Relaxed structures: Immm Rb2PtS2(001) on Fm-3m KF(100)

1 cell of Rb2PtS2(001) on 2 of KF(100), with [100] along [011]; the film is strained by +2.8% and +2.5% in the plane and −1.2% along its normal. The learned potential PET-MAD placed the film on the substrate, for up to three pairs of terminations. DFT then relaxed up to 6 Å on each side of the interface, with the rest of the substrate held and the rest of the film rigid, and the same atoms of each slab alone.

The interface (14 F, 14 K, 5 Pt, 10 Rb and 10 S atoms), relaxed in r2SCAN+rVV10:
53
Lattice="3.7311 0 0 0 7.4622 0 0 0 56" pbc="T T F"
K 0 0 7.592
F 1.865 1.864 7.614
K 0 3.731 7.592
F 1.865 5.595 7.614
F 0.004 0.005 10.225
K 1.875 1.873 10.238
F 0.004 3.737 10.225
K 1.875 5.604 10.238
K 0 0 12.882
F 1.866 1.866 12.882
K 0 3.731 12.882
F 1.866 5.597 12.882
F 0 0 15.52
K 1.866 1.866 15.52
F 0 3.731 15.52
K 1.866 5.597 15.52
K 0 0 18.158
F 1.866 1.866 18.158
K 0 3.731 18.158
F 1.866 5.597 18.158
F 0.011 3.726 20.707
K 1.878 1.789 20.833
K 1.878 5.664 20.835
F 0.013 7.458 20.823
K 0.026 3.719 23.139
F 1.892 1.987 23.558
F 1.891 5.451 23.558
K 0.027 7.45 24.205
Rb 1.898 3.717 25.827
S 0.036 1.488 27.377
S 0.036 5.942 27.378
Pt 1.901 7.446 27.379
Rb 1.905 3.713 29.292
Rb 0.044 7.444 30.389
S 1.91 2.199 32.248
Pt 0.044 3.712 32.25
S 1.91 5.225 32.252
Rb 0.043 7.444 34.086
Rb 1.909 3.712 35.252
S 0.044 1.494 37.09
S 0.044 5.93 37.087
Pt 1.909 7.443 37.089
Rb 1.909 3.713 38.925
Rb 0.043 7.443 40.09
S 1.91 2.199 41.925
Pt 0.044 3.712 41.927
S 1.91 5.225 41.929
Rb 0.046 7.443 43.793
Rb 1.904 3.712 44.879
S 0.041 1.494 46.82
S 0.038 5.932 46.822
Pt 1.904 7.443 46.813
Rb 1.91 3.714 48.389

The strained slab of Immm Rb2PtS2(001) alone (5 Pt, 10 Rb and 10 S atoms), relaxed in r2SCAN+rVV10:
25
Lattice="3.7311 0 0 0 7.4622 0 0 0 35.84" pbc="T T F"
Rb 1.933 3.708 6.618
S 0.063 1.488 8.186
S 0.062 5.926 8.184
Pt 1.927 7.438 8.19
Rb 1.931 3.708 10.132
Rb 0.067 7.437 11.216
S 1.931 2.193 13.081
Pt 0.065 3.706 13.083
S 1.931 5.219 13.085
Rb 0.065 7.438 14.92
Rb 1.93 3.706 16.085
S 0.066 1.488 17.923
S 0.065 5.924 17.92
Pt 1.931 7.437 17.922
Rb 1.93 3.707 19.758
Rb 0.065 7.437 20.924
S 1.931 2.193 22.759
Pt 0.065 3.706 22.76
S 1.931 5.219 22.762
Rb 0.067 7.437 24.626
Rb 1.925 3.706 25.712
Pt 1.925 7.437 27.647
S 0.062 1.488 27.653
S 0.059 5.926 27.656
Rb 1.931 3.708 29.222
